Relaxed structures from a DFT study of N on Sb's site at the coherent twin boundary on (111) in GaSb (F-43m)

They can include metastable forms and reference structures, such as a clean host or a free molecule. Learned potentials proposed many of the starting structures, and made any amorphous part.

A guest at one site (Ga120NSb119), relaxed in r2SCAN:
240
Lattice="13.009 -7.5107 0 0 15.0215 0 0 0 35.4334" pbc="T T T"
Ga 10.831 -3.769 -0.001
Ga 4.33 0.016 -0.001
Ga 8.674 0.001 -0.002
Ga 2.179 3.742 -0.001
Ga 10.859 3.754 -0.001
Ga 4.338 7.512 -0.002
Ga 8.681 7.527 -0.001
Ga 2.152 11.265 -0.001
Ga 0.001 0.001 0.557
Sb 10.913 -3.889 2.638
Sb 6.49 -3.747 2.635
N 0 0 2.643
Sb 4.184 0.006 2.638
Sb 8.673 0.001 2.646
Sb 2.097 3.62 2.638
Sb 6.52 3.764 2.635
Sb 10.922 3.885 2.638
Sb 0 7.494 2.635
Sb 4.337 7.51 2.646
Sb 8.826 7.516 2.638
Sb 2.089 11.395 2.638
Ga 1.71 -0.986 3.336
Ga 0.001 1.974 3.336
Ga 11.301 6.524 3.336
Ga 8.672 -5.005 3.498
Ga 10.864 -1.33 3.512
Ga 6.425 -1.231 3.512
Ga 4.34 2.505 3.498
Ga 8.731 2.564 3.512
Ga 2.147 6.18 3.512
Ga 6.586 6.279 3.512
Ga 0.001 10.013 3.497
Ga 4.281 10.073 3.512
Sb 2.082 -1.202 6.041
Sb 0 2.405 6.041
Sb 10.926 6.308 6.041
Sb 8.684 -5.013 6.154
Sb 10.836 -1.267 6.158
Sb 6.494 -1.24 6.158
Sb 4.326 2.498 6.154
Sb 8.688 2.507 6.158
Sb 2.173 6.244 6.158
Sb 6.515 6.271 6.158
Sb 0 10.027 6.153
Sb 4.321 10.018 6.158
Ga 4.281 -2.47 6.958
Ga 8.662 -2.515 7.044
Ga 10.858 1.248 7.043
Ga 6.501 1.268 7.044
Ga 0.001 4.943 6.957
Ga 4.348 4.996 7.043
Ga 8.729 5.04 6.958
Ga 2.153 8.759 7.043
Ga 6.51 8.779 7.043
Ga 10.857 -6.268 7.056
Ga 2.154 1.244 7.056
Ga 0 12.536 7.056
Sb 10.842 -6.26 9.725
Sb 4.305 -2.486 9.66
Sb 8.663 -2.503 9.716
Sb 10.845 1.243 9.716
Sb 2.167 1.251 9.725
Sb 6.51 1.26 9.716
Sb 0 4.971 9.66
Sb 4.346 5.007 9.716
Sb 8.704 5.025 9.66
Sb 2.163 8.754 9.716
Sb 6.499 8.771 9.716
Sb 0 12.519 9.725
Ga 8.669 -5.006 10.608
Ga 6.483 -1.253 10.585
Ga 10.851 -1.27 10.584
Ga 2.163 -1.249 10.616
Ga -0.001 2.497 10.616
Ga 4.338 2.505 10.607
Ga 8.682 2.521 10.585
Ga 2.156 6.241 10.585
Ga 6.524 6.258 10.584
Ga 10.845 6.261 10.616
Ga -0.001 10.011 10.608
Ga 4.326 10.032 10.584
Sb 6.497 -1.254 13.246
Sb 10.848 -1.257 13.246
Sb 8.675 2.512 13.246
Sb 2.162 6.253 13.246
Sb 6.514 6.257 13.246
Sb 4.335 10.023 13.246
Sb 8.673 -5.007 13.263
Sb 2.17 -1.252 13.269
Sb 0.001 2.505 13.269
Sb 4.338 2.504 13.263
Sb 10.841 6.259 13.269
Sb 0.001 10.014 13.263
Ga 6.503 -3.754 14.147
Ga 8.673 0 14.122
Ga 6.507 3.757 14.146
Ga 0 7.508 14.147
Ga 4.336 7.511 14.122
Ga 10.84 -3.755 14.152
Ga 0 0 14.153
Ga 4.338 0.001 14.152
Ga 2.17 3.756 14.152
Ga 10.841 3.754 14.152
Ga 8.672 7.512 14.152
Ga 2.168 11.265 14.152
Sb 6.504 -3.754 16.807
Sb 10.841 -3.754 16.811
Sb 0.001 0 16.811
Sb 4.338 0 16.811
Sb 8.673 0 16.79
Sb 2.17 3.757 16.811
Sb 6.506 3.756 16.807
Sb 10.841 3.754 16.811
Sb 0 7.51 16.807
Sb 4.337 7.511 16.79
Sb 8.672 7.511 16.811
Sb 2.169 11.265 16.811
Ga 10.84 -6.259 17.699
Ga 4.337 -2.504 17.699
Ga 8.671 -2.5 17.695
Ga 10.838 1.249 17.695
Ga 2.169 1.252 17.699
Ga 6.509 1.251 17.695
Ga 0 5.008 17.699
Ga 4.338 5.011 17.695
Ga 8.672 5.007 17.699
Ga 2.171 8.759 17.695
Ga 6.5 8.762 17.695
Ga 0 12.517 17.699
Sb 10.841 -6.259 20.358
Sb 4.337 -2.504 20.358
Sb 8.673 -2.501 20.357
Sb 2.169 1.252 20.358
Sb 6.507 1.251 20.357
Sb 10.839 1.25 20.357
Sb 0 5.008 20.358
Sb 4.337 5.01 20.357
Sb 8.672 5.007 20.359
Sb 2.171 8.761 20.357
Sb 6.502 8.761 20.357
Sb 0 12.518 20.358
Ga 8.671 -5.007 21.243
Ga 2.169 -1.252 21.247
Ga 0 2.504 21.247
Ga 4.337 2.504 21.243
Ga 10.84 6.258 21.247
Ga 0 10.013 21.243
Ga 6.504 -1.253 21.251
Ga 10.842 -1.252 21.251
Ga 8.672 2.505 21.252
Ga 2.167 6.259 21.252
Ga 6.505 6.258 21.251
Ga 4.336 10.015 21.251
Sb 8.674 -5.008 23.902
Sb 2.169 -1.252 23.905
Sb 6.504 -1.254 23.911
Sb 10.844 -1.251 23.911
Sb 0 2.504 23.905
Sb 4.335 2.503 23.902
Sb 8.671 2.506 23.911
Sb 2.166 6.26 23.911
Sb 6.506 6.256 23.911
Sb 10.84 6.259 23.905
Sb 0 10.016 23.902
Sb 4.339 10.017 23.911
Ga 6.511 -3.76 24.809
Ga 10.84 -3.758 24.801
Ga 0 0 24.794
Ga 4.334 0.001 24.801
Ga 8.672 0 24.797
Ga 2.168 3.753 24.801
Ga 6.497 3.751 24.809
Ga 10.842 3.756 24.801
Ga 0 7.519 24.809
Ga 4.336 7.51 24.797
Ga 8.674 7.512 24.801
Ga 2.166 11.267 24.801
Sb 6.522 -3.764 27.489
Sb 10.844 -3.756 27.479
Sb 0.001 0.001 27.47
Sb 4.335 -0.001 27.479
Sb 8.673 0 27.471
Sb 6.489 3.746 27.49
Sb 2.166 3.755 27.479
Sb 10.841 3.759 27.479
Sb 0.001 7.531 27.49
Sb 4.337 7.511 27.471
Sb 8.676 7.509 27.479
Sb 2.169 11.27 27.479
Ga 8.694 -5.018 28.4
Ga 6.508 -1.254 28.363
Ga 2.165 -1.248 28.369
Ga 10.844 -1.248 28.362
Ga 0.001 2.499 28.369
Ga 4.317 2.493 28.4
Ga 8.67 2.505 28.363
Ga 2.168 6.263 28.362
Ga 6.504 6.257 28.363
Ga 10.847 6.262 28.369
Ga 0.001 10.039 28.4
Ga 4.341 10.015 28.362
Sb 2.167 -1.251 31.029
Sb 6.507 -1.256 31.014
Sb 10.844 -1.248 31.014
Sb 0 2.502 31.029
Sb 8.668 2.504 31.014
Sb 2.165 6.263 31.014
Sb 6.502 6.254 31.014
Sb 10.843 6.26 31.029
Sb 4.342 10.015 31.014
Sb 8.71 -5.028 31.068
Sb 4.299 2.482 31.069
Sb 0 10.057 31.069
Ga 4.339 -2.504 31.902
Ga 8.679 -2.505 31.9
Ga 6.5 1.248 31.9
Ga 10.84 1.258 31.899
Ga 0.001 5.01 31.902
Ga 4.331 5.005 31.9
Ga 8.671 5.006 31.902
Ga 2.17 8.769 31.899
Ga 6.51 8.759 31.899
Ga 10.894 -6.289 31.984
Ga 2.116 1.222 31.984
Ga 0.001 12.579 31.984
Sb 4.322 -2.496 34.552
Sb 8.672 -2.503 34.551
Sb 6.505 1.252 34.551
Sb 10.842 1.252 34.551
Sb 0 4.991 34.552
Sb 4.337 5.007 34.551
Sb 8.687 5.015 34.552
Sb 2.168 8.762 34.551
Sb 6.505 8.763 34.551
Sb 10.92 -6.304 34.68
Sb 2.09 1.207 34.68
Sb 0 12.609 34.68
Ga 6.494 -3.748 35.417
Ga 6.516 3.762 35.417
Ga 0.001 7.499 35.417

A guest at one site (Ga120NSb119), relaxed in r2SCAN:
240
Lattice="13.009 -7.5107 0 0 15.0215 0 0 0 35.4334" pbc="T T T"
Ga 8.673 0.001 0.003
Ga 4.337 7.511 0.003
Sb 10.841 -3.755 2.649
Sb 0 0 2.65
Sb 4.337 0 2.649
Sb 2.168 3.756 2.649
Sb 10.84 3.755 2.649
Sb 8.672 7.511 2.649
Sb 2.169 11.266 2.649
Sb 6.506 -3.756 2.652
Sb 8.673 0 2.666
Sb 6.503 3.754 2.652
Sb 0 7.513 2.652
Sb 4.336 7.511 2.666
Ga 8.676 -5.008 3.541
Ga 2.169 -1.252 3.536
Ga 6.5 -1.255 3.548
Ga 10.846 -1.254 3.548
Ga 0.001 2.505 3.536
Ga 4.334 2.502 3.541
Ga 8.673 2.509 3.548
Ga 2.164 6.257 3.548
Ga 6.51 6.256 3.548
Ga 10.841 6.259 3.536
Ga 0.001 10.018 3.541
Ga 4.337 10.02 3.548
Sb 8.676 -5.01 6.199
Sb 2.166 -1.251 6.195
Sb 6.494 -1.256 6.207
Sb 10.849 -1.259 6.207
Sb 0 2.5 6.195
Sb 4.333 2.501 6.199
Sb 8.674 2.513 6.207
Sb 2.16 6.252 6.207
Sb 6.514 6.255 6.207
Sb 10.843 6.26 6.195
Sb 0 10.018 6.199
Sb 4.334 10.024 6.207
Ga 10.847 -6.262 7.092
Ga 4.32 -2.494 7.124
Ga 8.671 -2.503 7.085
Ga 2.163 1.248 7.092
Ga 10.842 1.25 7.085
Ga 6.506 1.253 7.085
Ga 0 4.988 7.124
Ga 4.339 5.007 7.085
Ga 8.69 5.017 7.124
Ga 2.168 8.76 7.085
Ga 6.503 8.764 7.085
Ga 0 12.524 7.092
Sb 8.666 -2.506 9.757
Sb 2.165 1.25 9.772
Sb 10.844 1.246 9.757
Sb 6.505 1.256 9.757
Sb -0.001 4.963 9.813
Sb 4.341 5.005 9.757
Sb 8.709 5.028 9.813
Sb 2.163 8.757 9.757
Sb 6.501 8.767 9.757
Sb 10.841 8.761 9.772
Sb -0.001 12.518 9.772
Sb 4.298 12.538 9.813
Ga 10.838 -1.259 10.647
Ga 6.498 -1.249 10.647
Ga 8.677 2.504 10.647
Ga 2.168 6.252 10.647
Ga 6.507 6.262 10.647
Ga 4.328 10.014 10.647
Ga 13.007 -5.07 10.73
Ga 4.336 2.503 10.651
Ga 13.007 2.5 10.651
Ga 10.893 6.288 10.73
Ga 8.669 10.014 10.651
Ga 2.113 13.799 10.731
Sb 8.687 -5.016 13.298
Sb 6.504 -1.253 13.295
Sb 10.84 -1.252 13.295
Sb 4.322 2.495 13.298
Sb 8.672 2.502 13.295
Sb 2.167 6.259 13.295
Sb 6.503 6.258 13.295
Sb 0 10.03 13.298
Sb 4.336 10.013 13.295
Sb 2.089 -1.207 13.423
Sb 0 2.413 13.423
Sb 10.917 6.303 13.423
Ga 10.857 -3.754 14.176
Ga 4.329 -0.017 14.176
Ga 8.671 -0.001 14.177
Ga 13.008 0.011 14.161
Ga 6.493 3.748 14.16
Ga 2.15 3.757 14.176
Ga 10.829 3.768 14.177
Ga 4.335 7.509 14.177
Ga 8.678 7.494 14.177
Ga 2.178 11.279 14.177
Ga 6.514 11.259 14.161
Ga 13.007 7.509 14.731
Sb 10.921 -3.884 16.815
Sb 6.519 -3.764 16.812
N 0 0 16.816
Sb 4.184 -0.006 16.816
Sb 8.672 0 16.825
Sb 2.087 3.626 16.815
Sb 6.49 3.747 16.812
Sb 10.912 3.89 16.816
Sb 0 7.527 16.812
Sb 4.336 7.51 16.825
Sb 8.825 7.504 16.816
Sb 2.097 11.4 16.816
Ga 11.3 -6.524 17.511
Ga 1.708 0.986 17.511
Ga -0.001 13.048 17.511
Ga 8.728 -2.563 17.69
Ga 4.338 -2.506 17.677
Ga 6.423 1.232 17.69
Ga 10.863 1.331 17.689
Ga 4.279 4.946 17.69
Ga -0.001 5.009 17.677
Ga 8.669 5.005 17.678
Ga 6.584 8.742 17.689
Ga 2.145 8.841 17.69
Sb 10.927 -6.308 20.218
Sb 2.084 1.203 20.217
Sb 0.001 12.617 20.218
Sb 4.327 -2.498 20.335
Sb 8.687 -2.508 20.338
Sb 6.494 1.242 20.338
Sb 10.838 1.267 20.337
Sb 0 4.996 20.335
Sb 4.322 5.003 20.338
Sb 8.682 5.013 20.336
Sb 2.172 8.777 20.338
Sb 6.516 8.753 20.337
Ga 8.729 -5.04 21.135
Ga 4.281 2.471 21.136
Ga 0 10.08 21.135
Ga 6.502 -1.265 21.219
Ga 2.153 -1.243 21.227
Ga 10.853 -1.248 21.219
Ga 0 2.486 21.227
Ga 8.663 2.512 21.219
Ga 6.507 6.247 21.219
Ga 2.155 6.263 21.219
Ga 10.855 6.267 21.227
Ga 4.346 10.023 21.219
Sb 8.706 -5.025 23.819
Sb 4.304 2.485 23.819
Sb 0.001 10.053 23.819
Sb 6.509 -1.256 23.872
Sb 2.166 -1.25 23.878
Sb 10.844 -1.246 23.872
Sb 0.001 2.501 23.878
Sb 8.667 2.504 23.872
Sb 2.167 6.265 23.872
Sb 6.501 6.255 23.872
Sb 10.844 6.261 23.877
Sb 4.343 10.015 23.872
Ga 6.531 -3.77 24.734
Ga 6.479 3.741 24.734
Ga 0 7.541 24.734
Ga 10.843 -3.755 24.759
Ga 0 0 24.774
Ga 4.335 -0.002 24.759
Ga 8.673 0 24.763
Ga 2.166 3.756 24.759
Ga 10.84 3.758 24.759
Ga 4.336 7.511 24.763
Ga 8.674 7.509 24.759
Ga 2.169 11.269 24.759
Sb 6.517 -3.761 27.419
Sb 10.841 -3.754 27.436
Sb 0.001 0.001 27.447
Sb 4.338 0.002 27.436
Sb 8.674 0.001 27.437
Sb 2.171 3.757 27.436
Sb 6.495 3.75 27.419
Sb 10.843 3.756 27.436
Sb 0.001 7.525 27.419
Sb 4.338 7.512 27.437
Sb 8.673 7.513 27.436
Sb 2.169 11.266 27.436
Ga 8.677 -5.007 28.334
Ga 2.172 -1.252 28.33
Ga 6.508 -1.256 28.321
Ga 10.847 -1.246 28.321
Ga 0.002 2.508 28.33
Ga 4.336 2.504 28.334
Ga 8.669 2.507 28.321
Ga 2.165 6.265 28.321
Ga 6.505 6.254 28.321
Ga 10.84 6.259 28.33
Ga 0.002 10.018 28.334
Ga 4.344 10.018 28.321
Sb 8.673 -5.007 30.99
Sb 2.17 -1.252 30.987
Sb 6.505 -1.254 30.98
Sb 10.844 -1.25 30.98
Sb 0 2.506 30.987
Sb 4.337 2.504 30.99
Sb 8.671 2.506 30.98
Sb 2.166 6.261 30.98
Sb 6.505 6.257 30.98
Sb 10.84 6.259 30.987
Sb 0 10.015 30.99
Sb 4.339 10.016 30.98
Ga 10.843 -6.259 31.875
Ga 4.339 -2.504 31.876
Ga 8.675 -2.5 31.873
Ga 2.168 1.252 31.875
Ga 6.507 1.25 31.874
Ga 10.839 1.253 31.873
Ga 0.001 5.01 31.876
Ga 4.336 5.011 31.873
Ga 8.672 5.007 31.875
Ga 2.172 8.763 31.873
Ga 6.504 8.761 31.874
Ga 0.001 12.52 31.875
Sb 10.841 -6.259 34.534
Sb 4.338 -2.504 34.535
Sb 8.673 -2.501 34.535
Sb 2.168 1.252 34.534
Sb 6.507 1.25 34.535
Sb 10.839 1.251 34.535
Sb 0 5.009 34.535
Sb 4.336 5.01 34.535
Sb 8.672 5.007 34.535
Sb 2.171 8.762 34.535
Sb 6.503 8.761 34.535
Sb 0 12.518 34.535
Ga 6.507 -3.756 35.425
Ga 10.841 -3.754 35.423
Ga 0.001 0.001 35.424
Ga 4.338 0 35.423
Ga 2.169 3.757 35.423
Ga 6.504 3.755 35.425
Ga 10.841 3.756 35.423
Ga 0.001 7.513 35.425
Ga 8.673 7.511 35.423
Ga 2.17 11.266 35.423
